Relaxed structures from a DFT study of Al(N(CH3)2)2Cl adsorbed on Al-terminated Al3Ta(110)

They can include metastable forms and reference structures, such as a clean host or a free molecule. Learned potentials proposed many of the starting structures, and made any amorphous part.

A slab (Al67C4ClH12N2Ta18), relaxed in rev-vdW-DF2 with the first 48 atoms held:
104
Lattice="10.8783 0 0 -2.7196 12.8247 0 0 0 25" pbc="T T F"
Al 1.36 2.138 6
Al 4.079 2.138 6
Al 6.799 2.138 6
Al 9.518 2.138 6
Al -1.36 6.412 6
Al 1.36 6.412 6
Al 4.079 6.412 6
Al 6.799 6.412 6
Al -1.36 10.687 6
Al 1.36 10.687 6
Al 4.079 10.687 6
Al 6.799 10.687 6
Al 0 0 7.36
Ta 2.72 0 7.36
Al 5.439 0 7.36
Ta 8.159 0 7.36
Ta 0 4.275 7.36
Al 2.72 4.275 7.36
Ta 5.439 4.275 7.36
Al 8.159 4.275 7.36
Al 0 8.55 7.36
Ta 2.72 8.55 7.36
Al 5.439 8.55 7.36
Ta 8.159 8.55 7.36
Al 1.36 2.138 8.72
Al 4.079 2.138 8.72
Al 6.799 2.138 8.72
Al 9.518 2.138 8.72
Al -1.36 6.412 8.72
Al 1.36 6.412 8.72
Al 4.079 6.412 8.72
Al 6.799 6.412 8.72
Al -1.36 10.687 8.72
Al 1.36 10.687 8.72
Al 4.079 10.687 8.72
Al 6.799 10.687 8.72
Ta 0 0 10.079
Al 2.72 0 10.079
Ta 5.439 0 10.079
Al 8.159 0 10.079
Al 0 4.275 10.079
Ta 2.72 4.275 10.079
Al 5.439 4.275 10.079
Ta 8.159 4.275 10.079
Ta 0 8.55 10.079
Al 2.72 8.55 10.079
Ta 5.439 8.55 10.079
Al 8.159 8.55 10.079
Al 1.361 2.133 11.418
Al 4.082 2.134 11.413
Al 6.802 2.141 11.413
Al 9.52 2.142 11.42
Al 1.354 6.407 11.39
Al 4.076 6.407 11.41
Al 6.801 6.415 11.377
Al 1.355 10.693 11.39
Al 4.077 10.691 11.412
Al 6.8 10.685 11.375
Al -1.36 6.416 11.45
Al -1.36 10.684 11.452
Ta 8.163 0 12.788
Ta 0.009 4.284 12.794
Ta 5.443 4.276 12.786
Ta 2.709 8.549 12.773
Ta 8.139 8.55 12.83
Ta 0.01 12.815 12.791
Al 5.45 0.016 12.994
Al 2.73 4.256 12.995
Al 8.169 4.298 13.029
Al 5.404 8.55 12.957
Al -0.01 8.551 13.009
Al -2.711 12.805 13.031
Al 1.395 6.392 13.99
Al 4.07 6.414 14.05
Al 6.75 6.427 13.966
Al 1.392 10.708 13.992
Al 6.75 10.671 13.963
Al 1.36 2.137 14.057
Al 4.078 2.127 14.052
Al 6.805 2.144 14.053
Al 9.526 2.143 14.059
Al 4.069 10.686 14.051
Al -1.321 6.39 14.201
Al -1.322 10.712 14.203
Al 8.384 8.549 15.634
N 9.355 6.863 16.157
N -1.539 10.245 16.159
H 7.516 5.78 16.376
H 0.476 7.57 16.38
H 0.468 9.568 16.406
H 7.48 11.298 16.362
H 8.985 4.878 16.838
C 8.466 11.226 16.848
H -1.947 12.228 16.822
C 8.502 5.872 16.858
C -0.247 6.927 16.899
C -0.271 10.202 16.915
H 0.198 5.919 16.98
Cl 6.645 8.537 16.987
H 0.158 11.217 16.996
H 8.328 6.173 17.904
H -0.401 7.317 17.921
H -0.429 9.813 17.936
H 8.293 10.93 17.896

A slab (Al67C4ClH12N2Ta18), relaxed in rev-vdW-DF2 with the first 48 atoms held:
104
Lattice="10.8783 0 0 -2.7196 12.8247 0 0 0 25" pbc="T T F"
Al 1.36 2.138 6
Al 4.079 2.138 6
Al 6.799 2.138 6
Al 9.518 2.138 6
Al -1.36 6.412 6
Al 1.36 6.412 6
Al 4.079 6.412 6
Al 6.799 6.412 6
Al -1.36 10.687 6
Al 1.36 10.687 6
Al 4.079 10.687 6
Al 6.799 10.687 6
Al 0 0 7.36
Ta 2.72 0 7.36
Al 5.439 0 7.36
Ta 8.159 0 7.36
Ta 0 4.275 7.36
Al 2.72 4.275 7.36
Ta 5.439 4.275 7.36
Al 8.159 4.275 7.36
Al 0 8.55 7.36
Ta 2.72 8.55 7.36
Al 5.439 8.55 7.36
Ta 8.159 8.55 7.36
Al 1.36 2.138 8.72
Al 4.079 2.138 8.72
Al 6.799 2.138 8.72
Al 9.518 2.138 8.72
Al -1.36 6.412 8.72
Al 1.36 6.412 8.72
Al 4.079 6.412 8.72
Al 6.799 6.412 8.72
Al -1.36 10.687 8.72
Al 1.36 10.687 8.72
Al 4.079 10.687 8.72
Al 6.799 10.687 8.72
Ta 0 0 10.079
Al 2.72 0 10.079
Ta 5.439 0 10.079
Al 8.159 0 10.079
Al 0 4.275 10.079
Ta 2.72 4.275 10.079
Al 5.439 4.275 10.079
Ta 8.159 4.275 10.079
Ta 0 8.55 10.079
Al 2.72 8.55 10.079
Ta 5.439 8.55 10.079
Al 8.159 8.55 10.079
Al 4.078 2.134 11.363
Al 6.801 2.14 11.407
Al 9.525 2.147 11.404
Al -1.355 6.415 11.418
Al 1.36 6.414 11.426
Al 4.076 6.411 11.418
Al 6.797 6.41 11.409
Al -1.36 10.694 11.39
Al 4.077 10.676 11.399
Al 6.798 10.685 11.383
Al 1.36 2.14 11.459
Al 1.356 10.685 11.457
Ta 8.165 0.001 12.77
Ta -0.002 4.269 12.81
Ta 5.439 4.275 12.781
Ta 2.723 8.562 12.813
Ta 8.152 8.56 12.774
Ta -0.008 12.819 12.806
Al 2.735 12.786 12.938
Al -0.006 0.027 12.981
Al 2.713 4.255 13.044
Al 8.155 4.289 12.999
Al 5.436 8.527 12.986
Al 0.014 8.59 13.074
Al 4.129 2.124 13.929
Al 6.812 2.136 14.034
Al 9.504 2.154 14.024
Al 6.802 6.422 14.049
Al -1.436 10.638 14.031
Al 4.102 10.674 14.015
Al 6.759 10.677 13.992
Al -1.358 6.419 14.053
Al 1.357 6.414 14.069
Al 4.076 6.415 14.056
Al 1.363 2.136 14.242
Al 1.405 10.772 14.241
Al -0.271 12.66 15.513
H 5.31 0.339 15.925
N 1.73 1.552 16.22
N 1.238 11.532 16.178
H 3.694 2.399 16.381
Cl -1.877 11.248 16.438
H 10.592 0.953 16.557
C 2.396 12.336 16.626
H 3.313 11.72 16.68
H 0.276 9.737 16.823
C 2.725 2.401 16.913
C 0.499 1.547 17.043
H 2.382 3.449 16.968
H 0.129 2.58 17.168
H 2.009 9.861 17.228
C 1.063 10.427 17.151
H 2.212 12.757 17.632
H 2.905 2.036 17.941
H 0.689 1.118 18.042
H 0.801 10.808 18.153

A slab (Al67C4ClH12N2Ta18), relaxed in rev-vdW-DF2 with the first 48 atoms held:
104
Lattice="10.8783 0 0 -2.7196 12.8247 0 0 0 25" pbc="T T F"
Al 1.36 2.138 6
Al 4.079 2.138 6
Al 6.799 2.138 6
Al 9.518 2.138 6
Al -1.36 6.412 6
Al 1.36 6.412 6
Al 4.079 6.412 6
Al 6.799 6.412 6
Al -1.36 10.687 6
Al 1.36 10.687 6
Al 4.079 10.687 6
Al 6.799 10.687 6
Al 0 0 7.36
Ta 2.72 0 7.36
Al 5.439 0 7.36
Ta 8.159 0 7.36
Ta 0 4.275 7.36
Al 2.72 4.275 7.36
Ta 5.439 4.275 7.36
Al 8.159 4.275 7.36
Al 0 8.55 7.36
Ta 2.72 8.55 7.36
Al 5.439 8.55 7.36
Ta 8.159 8.55 7.36
Al 1.36 2.138 8.72
Al 4.079 2.138 8.72
Al 6.799 2.138 8.72
Al 9.518 2.138 8.72
Al -1.36 6.412 8.72
Al 1.36 6.412 8.72
Al 4.079 6.412 8.72
Al 6.799 6.412 8.72
Al -1.36 10.687 8.72
Al 1.36 10.687 8.72
Al 4.079 10.687 8.72
Al 6.799 10.687 8.72
Ta 0 0 10.079
Al 2.72 0 10.079
Ta 5.439 0 10.079
Al 8.159 0 10.079
Al 0 4.275 10.079
Ta 2.72 4.275 10.079
Al 5.439 4.275 10.079
Ta 8.159 4.275 10.079
Ta 0 8.55 10.079
Al 2.72 8.55 10.079
Ta 5.439 8.55 10.079
Al 8.159 8.55 10.079
Al 1.357 2.132 11.416
Al 4.08 2.144 11.412
Al 6.8 2.144 11.413
Al 9.522 2.132 11.419
Al -1.36 6.417 11.409
Al 1.357 6.406 11.411
Al 4.081 6.406 11.411
Al 6.799 6.418 11.41
Al -1.363 10.68 11.44
Al 1.358 10.694 11.375
Al 4.082 10.694 11.376
Al 6.802 10.679 11.437
Ta -0.001 4.27 12.793
Ta 5.44 4.277 12.79
Ta 2.719 8.547 12.76
Ta 0.01 12.818 12.784
Ta 5.431 12.815 12.783
Ta 8.159 8.564 12.873
Al 5.44 0.042 12.969
Al 2.719 4.27 13.005
Al 8.159 4.272 13.028
Al 0.013 8.562 12.959
Al 5.427 8.563 12.96
Al 8.159 12.753 13.075
Al -1.344 6.41 14.038
Al 1.368 6.411 14.043
Al 4.072 6.412 14.044
Al 6.782 6.411 14.041
Al 1.414 10.714 13.964
Al 4.026 10.713 13.965
Al 1.357 2.125 14.051
Al 4.077 2.134 14.053
Al 6.805 2.132 14.056
Al 9.519 2.124 14.053
Al -1.238 10.687 14.17
Al 6.681 10.688 14.166
Al 8.156 9.022 15.738
H -0.002 8.377 15.915
H 5.423 8.415 15.939
N -1.16 10.165 16.129
N 6.609 10.187 16.126
H 0.928 9.808 16.442
C -0.044 9.284 16.538
H 4.518 9.868 16.452
C 5.482 9.329 16.55
H -1.749 12.154 16.637
H 7.233 12.174 16.599
C -1.119 11.344 17.02
C 6.589 11.382 16.997
H 5.564 11.792 17.026
H -0.087 11.736 17.055
Cl 8.143 7.425 17.238
H -0.168 8.973 17.59
H 5.604 9.029 17.605
H -1.429 11.088 18.048
H 6.897 11.139 18.029

A slab (Al67C4ClH12N2Ta18), relaxed in rev-vdW-DF2 with the first 48 atoms held:
104
Lattice="10.8783 0 0 -2.7196 12.8247 0 0 0 25" pbc="T T F"
Al 1.36 2.138 6
Al 4.079 2.138 6
Al 6.799 2.138 6
Al 9.518 2.138 6
Al -1.36 6.412 6
Al 1.36 6.412 6
Al 4.079 6.412 6
Al 6.799 6.412 6
Al -1.36 10.687 6
Al 1.36 10.687 6
Al 4.079 10.687 6
Al 6.799 10.687 6
Al 0 0 7.36
Ta 2.72 0 7.36
Al 5.439 0 7.36
Ta 8.159 0 7.36
Ta 0 4.275 7.36
Al 2.72 4.275 7.36
Ta 5.439 4.275 7.36
Al 8.159 4.275 7.36
Al 0 8.55 7.36
Ta 2.72 8.55 7.36
Al 5.439 8.55 7.36
Ta 8.159 8.55 7.36
Al 1.36 2.138 8.72
Al 4.079 2.138 8.72
Al 6.799 2.138 8.72
Al 9.518 2.138 8.72
Al -1.36 6.412 8.72
Al 1.36 6.412 8.72
Al 4.079 6.412 8.72
Al 6.799 6.412 8.72
Al -1.36 10.687 8.72
Al 1.36 10.687 8.72
Al 4.079 10.687 8.72
Al 6.799 10.687 8.72
Ta 0 0 10.079
Al 2.72 0 10.079
Ta 5.439 0 10.079
Al 8.159 0 10.079
Al 0 4.275 10.079
Ta 2.72 4.275 10.079
Al 5.439 4.275 10.079
Ta 8.159 4.275 10.079
Ta 0 8.55 10.079
Al 2.72 8.55 10.079
Ta 5.439 8.55 10.079
Al 8.159 8.55 10.079
Al 1.363 2.142 11.416
Al 4.076 2.143 11.419
Al 6.798 2.131 11.413
Al 9.518 2.13 11.412
Al -1.358 6.406 11.374
Al 1.363 6.42 11.44
Al 4.076 6.42 11.437
Al 6.796 6.406 11.376
Al -1.358 10.694 11.411
Al 1.359 10.683 11.409
Al 4.079 10.682 11.41
Al 6.797 10.693 11.411
Ta 2.72 0.004 12.793
Ta -0.01 4.282 12.784
Ta 5.447 4.285 12.783
Ta 8.159 8.552 12.76
Ta 5.438 12.823 12.79
Ta 2.718 8.536 12.873
Al 0 0.004 13.005
Al 5.438 0.003 13.028
Al 8.157 4.232 12.969
Al -0.013 8.538 12.959
Al 5.451 8.537 12.96
Al 2.719 4.347 13.075
Al 6.852 6.387 13.965
Al 9.464 6.385 13.964
Al -1.369 10.688 14.043
Al 1.343 10.69 14.039
Al 4.095 10.688 14.041
Al 6.805 10.688 14.044
Al 6.792 2.143 14.056
Al 9.52 2.141 14.053
Al 1.361 2.15 14.051
Al 4.078 2.151 14.053
Al 1.238 6.412 14.169
Al 4.197 6.412 14.166
Al 2.721 8.077 15.737
H 0.001 8.719 15.916
H 5.454 8.688 15.939
N 1.16 6.931 16.128
N 4.27 6.914 16.127
H -0.927 7.287 16.442
H 6.361 7.236 16.452
C 0.044 7.811 16.538
H 1.751 4.942 16.635
H 3.649 4.927 16.602
C 5.396 7.774 16.55
H 5.318 5.311 17.028
C 4.292 5.72 16.999
C 1.12 5.751 17.018
H 0.088 5.359 17.052
Cl 2.734 9.676 17.235
H 0.167 8.122 17.59
H 5.273 8.073 17.605
H 1.429 6.005 18.046
H 3.984 5.963 18.03
